Relaxed structures from a DFT study of C on P's site at the antiphase boundary on (110) in GaP (F-43m); after sliding sideways from the ideal structure

They can include metastable forms, forms that only their symmetry keeps from distorting, and reference structures, such as a clean host or a free molecule. Many lattices were held, and may come from another functional. Learned potentials proposed many of the starting structures, and made any amorphous part.

A periodic cell with the fault and a point defect at one site (1 C, 108 Ga and 107 P atoms, charge -1), relaxed in r2SCAN:
216
Lattice="0 10.9329 0 -11.5961 0 0 0 0 34.8195" pbc="T T T"
Ga -9.664 2.926 1.035
Ga -5.798 2.935 0.992
Ga -1.935 2.935 0.992
P -11.595 4.296 0.968
P -7.734 4.296 0.969
P -3.866 4.309 0.97
Ga -9.664 8.39 0.987
Ga -5.807 8.388 0.996
Ga -1.925 8.388 0.996
P -7.733 9.76 0.963
P -3.866 9.751 0.967
P 0.001 9.76 0.963
Ga -11.581 0.199 2.892
Ga -7.748 0.199 2.892
Ga -3.866 0.212 2.881
P -5.805 1.568 2.925
P -1.927 1.568 2.925
Ga -11.579 5.631 2.923
Ga -7.75 5.631 2.923
Ga -3.866 5.687 2.903
P -9.664 7.025 2.929
P -5.822 7.032 2.947
P -1.91 7.031 2.947
P -9.664 1.574 2.989
P -11.547 4.249 4.83
P -7.78 4.249 4.83
P -3.866 4.309 4.802
Ga -9.665 8.441 4.849
P -11.571 9.831 4.841
P -7.757 9.83 4.841
P -3.866 9.785 4.794
Ga -5.808 2.957 4.875
Ga -1.923 2.957 4.875
Ga -5.824 8.461 4.869
Ga -1.908 8.461 4.869
Ga -9.664 2.75 5.123
Ga -3.866 0.107 6.793
Ga -11.317 0.281 6.802
Ga -8.01 0.281 6.801
C -9.663 1.539 6.794
P -5.854 1.484 6.767
P -1.876 1.484 6.767
Ga -7.729 5.551 6.797
Ga -3.865 5.572 6.798
Ga -0.002 5.551 6.798
P -9.664 6.972 6.757
P -5.804 6.983 6.755
P -1.927 6.982 6.755
P -9.662 2.466 8.422
Ga -11.544 3.957 8.599
Ga -7.781 3.958 8.598
Ga -3.865 4.014 8.631
Ga -11.553 9.549 8.576
Ga -7.772 9.549 8.575
Ga -3.865 9.486 8.627
P -5.801 2.605 8.669
P -1.929 2.605 8.669
P -9.663 8.067 8.676
P -5.828 8.105 8.654
P -1.902 8.105 8.654
Ga -9.663 1.168 10.468
Ga -5.804 1.149 10.576
Ga -1.926 1.149 10.576
P -11.583 5.229 10.612
P -7.743 5.228 10.612
P -3.865 5.28 10.628
Ga -9.663 6.604 10.573
Ga -5.822 6.619 10.553
Ga -1.907 6.619 10.554
P -11.59 10.726 10.634
P -7.737 10.726 10.634
P -3.865 10.726 10.642
P -9.663 2.522 12.467
P -5.796 2.538 12.519
P -1.934 2.537 12.519
Ga -11.589 3.896 12.544
Ga -7.738 3.896 12.545
Ga -3.866 3.911 12.546
P -9.663 7.994 12.517
P -5.806 7.991 12.512
P -1.925 7.991 12.512
Ga -11.593 9.368 12.547
Ga -7.733 9.368 12.547
Ga -3.865 9.354 12.547
Ga -9.664 1.169 14.425
Ga -5.796 1.166 14.455
Ga -1.935 1.166 14.455
P -11.594 5.262 14.479
P -7.734 5.263 14.479
P -3.866 5.268 14.484
Ga -9.664 6.633 14.458
Ga -5.802 6.631 14.455
Ga -1.929 6.631 14.455
P -7.731 10.734 14.48
P -3.865 10.726 14.48
P 0 10.733 14.479
P -9.664 2.526 16.392
P -5.798 2.529 16.41
P -1.934 2.529 16.41
Ga -11.595 3.897 16.401
Ga -7.732 3.898 16.401
Ga -3.866 3.899 16.405
P -9.664 7.997 16.41
P -5.8 7.996 16.408
P -1.931 7.996 16.408
Ga -7.732 9.369 16.403
Ga -3.866 9.364 16.404
Ga 0.001 9.369 16.403
Ga -9.664 1.166 18.341
P -7.732 5.263 18.336
P -3.865 5.265 18.338
P 0 5.262 18.336
Ga -5.8 6.632 18.349
Ga -1.931 6.632 18.35
P -7.731 10.731 18.338
P -3.865 10.73 18.338
P 0 10.731 18.338
Ga -5.798 1.165 18.35
Ga -1.933 1.165 18.351
Ga -9.664 6.632 18.351
P -9.664 2.527 20.299
P -5.798 2.528 20.304
P -1.933 2.528 20.305
Ga -7.731 3.897 20.26
Ga -3.866 3.898 20.261
Ga 0 3.897 20.26
P -9.664 7.994 20.305
P -5.799 7.994 20.304
P -1.933 7.994 20.304
Ga -7.731 9.364 20.261
Ga -3.866 9.363 20.261
Ga 0 9.364 20.261
Ga -9.664 1.145 22.239
Ga -5.798 1.144 22.242
Ga -1.933 1.144 22.242
P -7.732 5.248 22.191
P -3.866 5.249 22.192
P 0 5.248 22.192
Ga -9.664 6.611 22.242
Ga -5.799 6.611 22.242
Ga -1.933 6.611 22.242
P -7.731 10.715 22.191
P -3.866 10.715 22.191
P 0 10.715 22.192
P -9.664 2.59 24.169
P -5.799 2.591 24.169
P -1.934 2.59 24.169
Ga -7.732 4.011 24.207
Ga -3.866 4.012 24.207
Ga -0.001 4.011 24.207
P -9.664 8.057 24.169
P -5.799 8.057 24.169
P -1.933 8.057 24.169
Ga -7.732 9.478 24.207
Ga -3.866 9.478 24.207
Ga -0.001 9.478 24.207
Ga -7.731 0.084 26.06
Ga -3.867 0.083 26.06
Ga -0.001 0.084 26.06
P -9.664 1.504 26.098
P -5.799 1.505 26.096
P -1.934 1.504 26.096
Ga -7.731 5.55 26.06
Ga -0.001 5.55 26.06
Ga -3.867 5.55 26.059
P -9.664 6.971 26.096
P -5.799 6.971 26.096
P -1.933 6.971 26.096
Ga -9.665 2.951 28.029
Ga -5.799 2.951 28.025
Ga -1.934 2.951 28.025
Ga -9.665 8.417 28.025
Ga -5.8 8.417 28.026
Ga -1.933 8.417 28.026
P -7.732 4.313 28.074
P -3.867 4.314 28.074
P -0.001 4.313 28.075
P -7.732 9.78 28.074
P -3.866 9.778 28.074
P -0.001 9.78 28.074
Ga -7.733 0.199 30.005
Ga -3.867 0.197 30.005
Ga -0.001 0.199 30.006
P -9.665 1.568 29.969
P -5.799 1.567 29.961
P -1.934 1.567 29.961
Ga -7.733 5.663 30.007
Ga -3.867 5.665 30.006
Ga -0.001 5.663 30.008
P -9.665 7.033 29.961
P -5.8 7.033 29.963
P -1.933 7.033 29.963
Ga -9.665 2.927 31.932
Ga -5.799 2.928 31.918
Ga -1.935 2.927 31.918
P -7.732 4.295 31.93
P -3.867 4.297 31.927
P -0.002 4.295 31.93
Ga -9.665 8.398 31.916
Ga -5.801 8.397 31.919
Ga -1.932 8.397 31.918
P -7.733 9.767 31.928
P -3.867 9.763 31.927
P -0.001 9.767 31.928
Ga -7.733 0.197 33.866
Ga -3.866 0.189 33.865
Ga 0.001 0.197 33.865
P -9.664 1.569 33.881
P -5.797 1.565 33.859
P -1.936 1.565 33.859
Ga -7.734 5.659 33.865
Ga -3.867 5.663 33.862
Ga 0 5.66 33.865
P -9.665 7.03 33.852
P -5.801 7.03 33.857
P -1.932 7.03 33.857

A periodic cell with the fault and a point defect at one site (1 C, 108 Ga and 107 P atoms, charge -1), relaxed in r2SCAN:
216
Lattice="0 10.9329 0 -11.5961 0 0 0 0 34.8195" pbc="T T T"
Ga -9.684 2.94 0.988
Ga -5.801 2.95 0.979
Ga -1.918 2.94 0.988
P -7.739 4.306 0.963
P -3.862 4.306 0.963
P -0.003 4.318 1.03
Ga -9.683 8.375 1.012
Ga -5.801 8.428 0.994
Ga -1.918 8.375 1.012
P -7.756 9.772 0.982
P -3.846 9.772 0.982
P -0.003 9.763 0.961
Ga -7.76 0.246 2.895
Ga -3.841 0.246 2.895
Ga -0.002 0.223 2.871
P -5.8 1.578 2.914
Ga -7.74 5.682 2.896
Ga -3.86 5.683 2.896
P -9.708 6.987 2.943
P -5.8 7.043 2.915
P -1.892 6.988 2.943
P -9.694 1.62 2.951
P -1.906 1.62 2.952
Ga -0.002 5.491 3.145
Ga -5.8 2.976 4.841
Ga -9.928 3.151 4.827
Ga -1.672 3.151 4.827
P -7.785 4.295 4.784
P -3.815 4.295 4.784
C -0.002 4.312 4.785
Ga -9.666 8.415 4.839
Ga -5.8 8.442 4.839
Ga -1.933 8.415 4.839
P -7.74 9.791 4.789
P -3.859 9.791 4.789
P -0.001 9.785 4.787
Ga -0.001 5.372 6.525
P -9.694 1.573 6.713
P -1.904 1.573 6.713
P -9.696 6.926 6.717
P -1.903 6.926 6.717
P -5.799 6.975 6.743
Ga -7.769 0.136 6.772
Ga -3.829 0.136 6.772
Ga -0.001 0.119 6.786
P -5.799 1.51 6.752
Ga -7.737 5.562 6.767
Ga -3.862 5.563 6.767
Ga -7.738 4.016 8.619
Ga -3.859 4.016 8.618
Ga 0 4.033 8.557
P -9.68 8.033 8.636
P -1.918 8.033 8.636
Ga -7.758 9.483 8.598
Ga -3.839 9.483 8.598
Ga 0 9.472 8.605
P -9.672 2.599 8.67
P -5.798 2.601 8.673
P -1.925 2.599 8.67
P -5.799 8.085 8.652
Ga -9.665 1.14 10.571
Ga -5.798 1.132 10.57
Ga -1.931 1.14 10.571
P 0 5.249 10.602
P -7.728 5.257 10.637
P -3.868 5.257 10.637
Ga -9.667 6.61 10.568
Ga -5.798 6.624 10.57
Ga -1.929 6.61 10.568
P -7.736 10.706 10.632
P -3.86 10.706 10.632
P 0 10.707 10.633
P -9.662 2.525 12.517
P -5.797 2.52 12.518
P -1.932 2.526 12.517
Ga 0.001 3.895 12.529
P -9.663 7.99 12.519
P -5.797 7.993 12.525
P -1.931 7.99 12.519
Ga -7.727 3.894 12.552
Ga -3.867 3.894 12.552
Ga -7.731 9.359 12.556
Ga -3.863 9.359 12.556
Ga 0.001 9.359 12.555
Ga -9.663 1.164 14.462
Ga -5.797 1.16 14.464
Ga -1.93 1.164 14.461
P -11.594 5.255 14.473
P -7.729 5.257 14.487
P -3.864 5.257 14.487
Ga -9.663 6.625 14.46
Ga -5.797 6.625 14.464
Ga -1.93 6.625 14.46
P -11.595 10.727 14.486
P -7.731 10.727 14.487
P -3.862 10.727 14.486
P -9.662 2.524 16.415
P -5.796 2.524 16.416
P -1.931 2.524 16.415
Ga -11.595 3.895 16.403
Ga -7.729 3.894 16.412
Ga -3.864 3.894 16.411
P -9.662 7.989 16.413
P -5.796 7.991 16.415
P -1.931 7.989 16.413
Ga -11.594 9.36 16.41
Ga -7.73 9.36 16.41
Ga -3.863 9.36 16.41
P -11.594 5.258 18.34
P -7.729 5.259 18.344
P -3.864 5.259 18.344
P -11.594 10.724 18.344
P -7.73 10.725 18.343
P -3.863 10.725 18.343
Ga -9.663 1.16 18.358
Ga -5.796 1.159 18.358
Ga -1.93 1.16 18.357
Ga -9.662 6.627 18.356
Ga -5.796 6.627 18.358
Ga -1.93 6.627 18.357
P -9.662 2.524 20.309
P -5.797 2.523 20.31
P -1.931 2.524 20.309
Ga -11.595 3.893 20.267
Ga -7.729 3.893 20.268
Ga -3.864 3.893 20.268
P -9.662 7.99 20.309
P -5.796 7.99 20.31
P -1.931 7.99 20.309
Ga -11.595 9.359 20.268
Ga -7.729 9.359 20.268
Ga -3.864 9.359 20.268
Ga -9.663 1.142 22.249
Ga -5.797 1.141 22.249
Ga -1.932 1.142 22.249
P -7.73 5.246 22.197
P -3.865 5.245 22.197
P 0.001 5.245 22.197
Ga -9.663 6.608 22.249
Ga -5.797 6.608 22.249
Ga -1.932 6.608 22.249
P -7.73 10.712 22.197
P -3.864 10.712 22.197
P 0.001 10.712 22.196
P -9.663 2.59 24.174
P -5.798 2.589 24.174
P -1.933 2.589 24.174
Ga -7.731 4.01 24.214
Ga -3.865 4.01 24.214
Ga 0 4.01 24.216
P -9.664 8.055 24.174
P -5.798 8.056 24.173
P -1.932 8.055 24.174
Ga -7.731 9.477 24.214
Ga -3.865 9.477 24.214
Ga 0 9.477 24.213
Ga -7.732 0.084 26.066
Ga -3.866 0.084 26.066
Ga -0.001 0.084 26.065
P -9.664 1.505 26.102
P -5.799 1.504 26.101
P -1.933 1.505 26.102
Ga -0.001 5.55 26.07
Ga -7.731 5.551 26.065
Ga -3.867 5.551 26.065
P -9.664 6.971 26.102
P -5.799 6.973 26.101
P -1.934 6.971 26.102
Ga -9.666 2.955 28.03
Ga -5.8 2.953 28.03
Ga -1.934 2.954 28.03
Ga -9.666 8.419 28.032
Ga -5.8 8.421 28.031
Ga -1.934 8.419 28.032
P -7.732 4.315 28.078
P -3.867 4.315 28.078
P -0.002 4.317 28.087
P -7.733 9.782 28.08
P -3.866 9.782 28.08
P -0.002 9.782 28.078
Ga -7.735 0.203 30.012
Ga -3.866 0.203 30.012
Ga -0.002 0.204 30.008
P -9.666 1.574 29.966
P -5.8 1.57 29.965
P -1.934 1.574 29.966
Ga -7.732 5.667 30.011
Ga -3.869 5.667 30.011
Ga -0.002 5.666 30.026
P -9.666 7.036 29.968
P -5.8 7.038 29.965
P -1.935 7.036 29.968
Ga -9.668 2.938 31.924
Ga -5.801 2.931 31.924
Ga -1.934 2.938 31.924
P -7.732 4.303 31.933
P -3.87 4.303 31.933
Ga -9.668 8.4 31.924
Ga -5.801 8.404 31.92
Ga -1.934 8.4 31.924
P -7.735 9.769 31.932
P -3.866 9.769 31.932
P -0.003 9.768 31.926
P -0.003 4.308 31.956
Ga -7.742 0.196 33.871
Ga -3.86 0.196 33.871
Ga -0.003 0.199 33.862
P -9.668 1.571 33.857
P -5.801 1.561 33.861
P -1.934 1.571 33.857
Ga -7.732 5.673 33.868
Ga -3.87 5.673 33.868
Ga -0.002 5.665 33.912
P -9.668 7.037 33.862
P -5.801 7.05 33.863
P -1.934 7.036 33.862

A periodic cell with the fault and a point defect at one site (1 C, 108 Ga and 107 P atoms, charge -1), relaxed in r2SCAN:
216
Lattice="0 10.9329 0 -11.5961 0 0 0 0 34.8195" pbc="T T T"
Ga -5.808 2.954 0.99
Ga -1.926 2.955 0.99
P -11.553 4.257 0.979
P -7.776 4.257 0.979
P -3.867 4.312 0.954
Ga -9.666 8.433 0.971
Ga -5.83 8.454 0.993
Ga -1.906 8.455 0.993
P -11.57 9.832 0.999
P -7.762 9.831 0.998
P -3.868 9.783 0.954
Ga -9.665 2.764 1.232
Ga -3.867 0.236 2.864
Ga -11.335 0.409 2.869
Ga -7.996 0.409 2.869
C -9.665 1.579 2.896
P -5.852 1.561 2.903
P -1.882 1.562 2.903
Ga -7.734 5.666 2.865
Ga -3.868 5.696 2.865
Ga -0.001 5.667 2.866
P -9.666 7.044 2.904
P -5.81 7.05 2.905
P -1.925 7.05 2.905
Ga -9.665 2.776 4.55
P -11.553 4.265 4.749
P -7.778 4.265 4.75
P -11.567 9.841 4.731
P -7.763 9.84 4.731
Ga -5.809 2.969 4.806
Ga -1.927 2.969 4.807
P -3.868 4.321 4.774
Ga -9.665 8.448 4.828
Ga -5.828 8.471 4.806
Ga -1.905 8.471 4.807
P -3.866 9.793 4.773
P -9.665 1.501 6.684
P -5.806 1.509 6.737
P -1.929 1.508 6.738
Ga -11.581 5.529 6.746
Ga -7.751 5.531 6.746
P -9.666 6.97 6.735
P -5.82 6.98 6.716
P -1.915 6.978 6.717
Ga -11.583 0.085 6.769
Ga -7.746 0.085 6.768
Ga -3.868 0.1 6.778
Ga -3.868 5.58 6.763
P -9.666 2.586 8.62
Ga -7.735 4.008 8.609
Ga -3.868 4.024 8.612
Ga -0.001 4.008 8.609
Ga -7.732 9.474 8.614
Ga -3.868 9.468 8.61
Ga -0.005 9.474 8.614
P -5.798 2.596 8.661
P -1.938 2.596 8.661
P -5.806 8.048 8.655
P -1.93 8.047 8.655
P -9.666 8.053 8.664
Ga -9.666 1.144 10.551
Ga -5.798 1.14 10.573
Ga -1.937 1.141 10.574
P -7.735 5.24 10.634
P -3.867 5.245 10.641
P 0 5.24 10.634
Ga -9.666 6.604 10.577
Ga -5.802 6.602 10.574
Ga -1.932 6.602 10.574
P -7.733 10.713 10.633
P -3.868 10.706 10.634
P -0.003 10.713 10.634
P -9.665 2.518 12.511
P -5.799 2.519 12.524
P -1.935 2.52 12.523
P -9.665 7.989 12.523
P -5.802 7.988 12.521
P -1.933 7.988 12.52
Ga -7.733 3.888 12.556
Ga -3.867 3.889 12.56
Ga 0 3.888 12.556
Ga -7.733 9.36 12.556
Ga -3.868 9.355 12.557
Ga -0.001 9.359 12.556
Ga -9.664 1.158 14.46
Ga -5.798 1.157 14.468
Ga -1.933 1.157 14.467
P -7.732 5.255 14.488
P -3.866 5.257 14.49
P 0 5.255 14.488
Ga -9.664 6.624 14.466
Ga -5.8 6.624 14.466
Ga -1.932 6.624 14.465
P -7.732 10.723 14.49
P -3.866 10.721 14.49
P 0 10.722 14.489
P -9.663 2.52 16.414
P -5.797 2.521 16.418
P -1.932 2.521 16.418
Ga -7.73 3.891 16.414
Ga -3.865 3.892 16.415
Ga 0.001 3.891 16.414
P -9.663 7.987 16.418
P -5.798 7.987 16.417
P -1.931 7.987 16.417
Ga -7.73 9.358 16.415
Ga -3.865 9.357 16.415
Ga 0.001 9.357 16.415
P -11.594 5.255 18.347
P -7.729 5.255 18.347
P -3.864 5.256 18.347
P -11.594 10.722 18.347
P -7.729 10.722 18.347
P -3.864 10.722 18.347
Ga -9.662 1.158 18.36
Ga -5.797 1.157 18.362
Ga -1.931 1.157 18.363
Ga -9.662 6.624 18.362
Ga -5.797 6.624 18.362
Ga -1.931 6.624 18.362
P -9.662 2.52 20.313
P -5.796 2.52 20.314
P -1.931 2.52 20.314
Ga -11.594 3.89 20.274
Ga -7.729 3.889 20.274
Ga -3.864 3.89 20.273
P -9.662 7.987 20.313
P -5.796 7.987 20.314
P -1.93 7.987 20.313
Ga -11.594 9.357 20.274
Ga -7.729 9.357 20.274
Ga -3.864 9.356 20.273
P -11.594 5.243 22.201
P -7.729 5.243 22.201
P -3.863 5.243 22.2
P -11.594 10.71 22.201
P -7.729 10.71 22.201
P -3.863 10.709 22.201
Ga -9.662 1.14 22.256
Ga -5.796 1.139 22.256
Ga -1.931 1.139 22.255
Ga -9.662 6.606 22.254
Ga -5.796 6.605 22.256
Ga -1.931 6.605 22.255
P -9.662 2.587 24.182
P -5.796 2.588 24.178
P -1.931 2.588 24.178
Ga -11.594 4.009 24.22
Ga -7.729 4.009 24.22
Ga -3.864 4.009 24.219
P -9.661 8.053 24.177
P -5.797 8.054 24.179
P -1.93 8.054 24.179
Ga -11.594 9.475 24.22
Ga -7.729 9.475 24.219
Ga -3.863 9.474 24.219
Ga -11.594 0.084 26.071
Ga -7.729 0.084 26.071
Ga -3.864 0.083 26.07
P -9.662 1.504 26.112
P -5.796 1.504 26.106
P -1.931 1.504 26.106
Ga -11.594 5.549 26.073
Ga -7.729 5.549 26.073
Ga -3.864 5.551 26.071
P -9.662 6.97 26.106
P -5.797 6.97 26.107
P -1.93 6.971 26.108
Ga -9.663 2.951 28.05
Ga -5.796 2.952 28.037
Ga -1.933 2.952 28.037
Ga -9.663 8.422 28.035
Ga -5.799 8.421 28.038
Ga -1.93 8.422 28.038
P -7.73 4.313 28.085
P -3.865 4.316 28.083
P 0.001 4.313 28.086
P -11.595 9.786 28.085
P -7.731 9.786 28.085
P -3.865 9.782 28.083
Ga -11.595 0.207 30.019
Ga -7.732 0.208 30.018
Ga -3.865 0.2 30.018
P -9.664 1.578 29.994
P -5.796 1.574 29.973
P -1.935 1.574 29.973
Ga -11.595 5.668 30.017
Ga -7.732 5.669 30.017
Ga -3.866 5.673 30.014
P -9.664 7.038 29.965
P -5.8 7.039 29.971
P -1.931 7.038 29.971
Ga -5.797 2.945 31.928
Ga -1.935 2.944 31.928
P -7.733 4.307 31.938
P -3.866 4.321 31.941
P 0.001 4.306 31.939
Ga -9.664 8.402 31.922
Ga -5.807 8.4 31.931
Ga -1.926 8.4 31.931
P -7.734 9.772 31.933
P -3.866 9.763 31.937
P 0.001 9.772 31.934
Ga -9.664 2.936 31.97
Ga -11.581 0.209 33.867
Ga -7.749 0.209 33.867
Ga -3.867 0.219 33.856
P -9.665 1.588 33.921
P -5.805 1.577 33.858
P -1.929 1.577 33.858
Ga -11.58 5.648 33.89
Ga -7.75 5.648 33.889
Ga -3.867 5.701 33.874
P -9.665 7.039 33.86
P -5.823 7.047 33.879
P -1.911 7.047 33.879

A periodic cell with the fault and a point defect at one site (1 C, 108 Ga and 107 P atoms, charge -1), relaxed in r2SCAN:
216
Lattice="0 10.9329 0 -11.5961 0 0 0 0 34.8195" pbc="T T T"
P -7.786 4.292 0.942
P -3.816 4.292 0.942
C -0.003 4.31 0.943
P -7.743 9.781 0.942
P -3.859 9.782 0.942
P -0.003 9.775 0.942
Ga -5.801 2.967 0.959
Ga -9.929 3.139 0.956
Ga -1.673 3.14 0.956
Ga -9.668 8.398 0.959
Ga -5.801 8.428 0.959
Ga -1.934 8.398 0.959
Ga -0.003 5.488 2.595
Ga -7.762 0.253 2.833
Ga -3.839 0.253 2.833
Ga -7.742 5.686 2.835
Ga -3.86 5.686 2.835
Ga -0.003 0.23 2.854
P -9.695 1.629 2.851
P -5.801 1.582 2.892
P -1.907 1.63 2.851
P -9.712 6.987 2.866
P -5.801 7.044 2.893
P -1.89 6.988 2.866
P -0.002 4.33 4.703
P -7.757 9.789 4.745
P -3.844 9.789 4.744
Ga -9.683 2.959 4.809
Ga -5.801 2.969 4.818
Ga -1.918 2.96 4.809
P -7.739 4.319 4.765
P -3.862 4.319 4.766
Ga -9.684 8.397 4.784
Ga -1.918 8.397 4.785
Ga -5.8 8.452 4.801
P -0.002 9.78 4.764
P -9.666 1.506 6.739
P -5.8 1.498 6.734
P -1.933 1.506 6.739
Ga -0.002 5.549 6.724
P -9.665 6.97 6.733
P -5.8 6.987 6.732
P -1.934 6.97 6.733
Ga -7.74 0.081 6.763
Ga -3.859 0.081 6.763
Ga -0.002 0.085 6.772
Ga -7.729 5.559 6.768
Ga -3.871 5.559 6.768
Ga -7.728 4.012 8.617
Ga -3.87 4.012 8.617
Ga -0.001 4.014 8.593
Ga -7.733 9.476 8.617
Ga -3.865 9.476 8.617
Ga -0.001 9.476 8.62
P -9.664 2.593 8.664
P -5.799 2.584 8.662
P -1.934 2.593 8.663
P -9.665 8.055 8.661
P -5.799 8.059 8.666
P -1.933 8.055 8.661
Ga -9.664 1.143 10.581
Ga -5.798 1.139 10.581
Ga -1.932 1.143 10.581
P -7.73 5.244 10.641
P -3.866 5.244 10.641
P 0 5.243 10.626
Ga -9.664 6.606 10.578
Ga -5.798 6.606 10.581
Ga -1.932 6.606 10.578
P -7.732 10.712 10.639
P -3.864 10.712 10.639
P 0 10.713 10.641
P -9.662 2.523 12.528
P -5.797 2.521 12.528
P -1.931 2.523 12.528
P -9.662 7.987 12.525
P -5.797 7.989 12.527
P -1.931 7.988 12.525
Ga -11.595 3.893 12.554
Ga -7.729 3.891 12.564
Ga -3.865 3.891 12.564
Ga -11.595 9.358 12.563
Ga -7.73 9.358 12.562
Ga -3.864 9.358 12.562
Ga -9.662 1.159 14.473
Ga -5.796 1.157 14.473
Ga -1.93 1.159 14.473
P -11.594 5.256 14.489
P -7.729 5.257 14.494
P -3.863 5.257 14.494
Ga -9.662 6.625 14.472
Ga -5.796 6.625 14.473
Ga -1.93 6.625 14.472
P -11.594 10.722 14.494
P -7.729 10.723 14.493
P -3.863 10.723 14.493
P -9.661 2.521 16.422
P -5.795 2.521 16.423
P -1.93 2.521 16.422
Ga -11.593 3.892 16.419
Ga -7.728 3.892 16.421
Ga -3.863 3.892 16.421
P -9.661 7.987 16.422
P -5.795 7.988 16.423
P -1.93 7.987 16.422
Ga -11.593 9.358 16.421
Ga -7.728 9.358 16.42
Ga -3.862 9.358 16.42
Ga -9.661 1.158 18.369
Ga -5.795 1.157 18.369
Ga -1.929 1.158 18.369
P -11.593 5.255 18.352
P -7.728 5.256 18.351
P -3.862 5.256 18.351
Ga -9.661 6.624 18.369
Ga -5.795 6.624 18.369
Ga -1.929 6.624 18.369
P -11.593 10.722 18.352
P -7.728 10.722 18.351
P -3.862 10.722 18.351
P -9.66 2.521 20.318
P -5.795 2.52 20.318
P -1.93 2.521 20.318
Ga -11.593 3.891 20.283
Ga -7.727 3.89 20.279
Ga -3.863 3.89 20.279
P -9.66 7.987 20.318
P -5.795 7.987 20.318
P -1.93 7.987 20.318
Ga -11.593 9.356 20.28
Ga -7.728 9.356 20.279
Ga -3.862 9.356 20.279
P -11.594 5.243 22.211
P -7.728 5.243 22.205
P -3.863 5.244 22.205
P -11.594 10.709 22.205
P -7.729 10.709 22.205
P -3.862 10.709 22.205
Ga -9.661 1.139 22.261
Ga -5.796 1.138 22.262
Ga -1.93 1.139 22.261
Ga -9.661 6.605 22.262
Ga -5.796 6.606 22.261
Ga -1.93 6.606 22.262
P -9.662 2.588 24.181
P -5.796 2.587 24.181
P -1.931 2.588 24.181
Ga -11.594 4.009 24.233
Ga -7.729 4.009 24.225
Ga -3.864 4.009 24.225
P -9.662 8.053 24.184
P -5.796 8.056 24.182
P -1.93 8.053 24.184
Ga -11.594 9.476 24.226
Ga -7.73 9.476 24.227
Ga -3.862 9.476 24.227
Ga -7.731 0.086 26.077
Ga -3.863 0.086 26.077
Ga 0.001 0.087 26.075
P -9.663 1.508 26.111
P -5.797 1.504 26.11
P -1.931 1.508 26.111
Ga -7.728 5.549 26.076
Ga -3.866 5.549 26.076
Ga 0.001 5.547 26.092
P -9.662 6.968 26.112
P -5.797 6.971 26.109
P -1.932 6.968 26.113
Ga -5.798 2.95 28.044
Ga -9.665 2.958 28.043
Ga -1.931 2.958 28.043
Ga -9.665 8.419 28.043
Ga -5.798 8.422 28.039
Ga -1.931 8.419 28.043
P -7.728 4.317 28.089
P -3.868 4.317 28.089
P 0 4.321 28.113
P -7.733 9.781 28.087
P -3.864 9.781 28.087
P 0 9.781 28.083
Ga -7.74 0.199 30.023
Ga -3.859 0.199 30.023
Ga -0.001 0.201 30.015
P -9.666 1.572 29.97
P -5.799 1.563 29.975
P -1.932 1.572 29.97
Ga -7.73 5.677 30.021
Ga -3.868 5.677 30.021
P -9.666 7.039 29.976
P -1.932 7.039 29.977
P -5.799 7.053 29.978
Ga -0.001 5.67 30.064
Ga -9.682 2.942 31.924
Ga -1.918 2.942 31.924
Ga -5.8 2.952 31.915
P -7.738 4.308 31.933
P -3.862 4.308 31.933
Ga -9.683 8.38 31.948
Ga -5.8 8.432 31.933
Ga -1.917 8.38 31.948
P -0.002 9.769 31.934
P -0.002 4.318 31.996
P -7.755 9.776 31.953
P -3.845 9.776 31.953
Ga -0.003 0.229 33.847
P -5.801 1.583 33.848
P -5.801 7.045 33.849
Ga -7.761 0.251 33.868
Ga -3.84 0.251 33.868
P -9.695 1.628 33.887
P -1.907 1.629 33.887
Ga -7.742 5.685 33.868
Ga -3.86 5.685 33.868
P -9.71 6.99 33.874
P -1.891 6.99 33.874
Ga -0.003 5.489 34.11
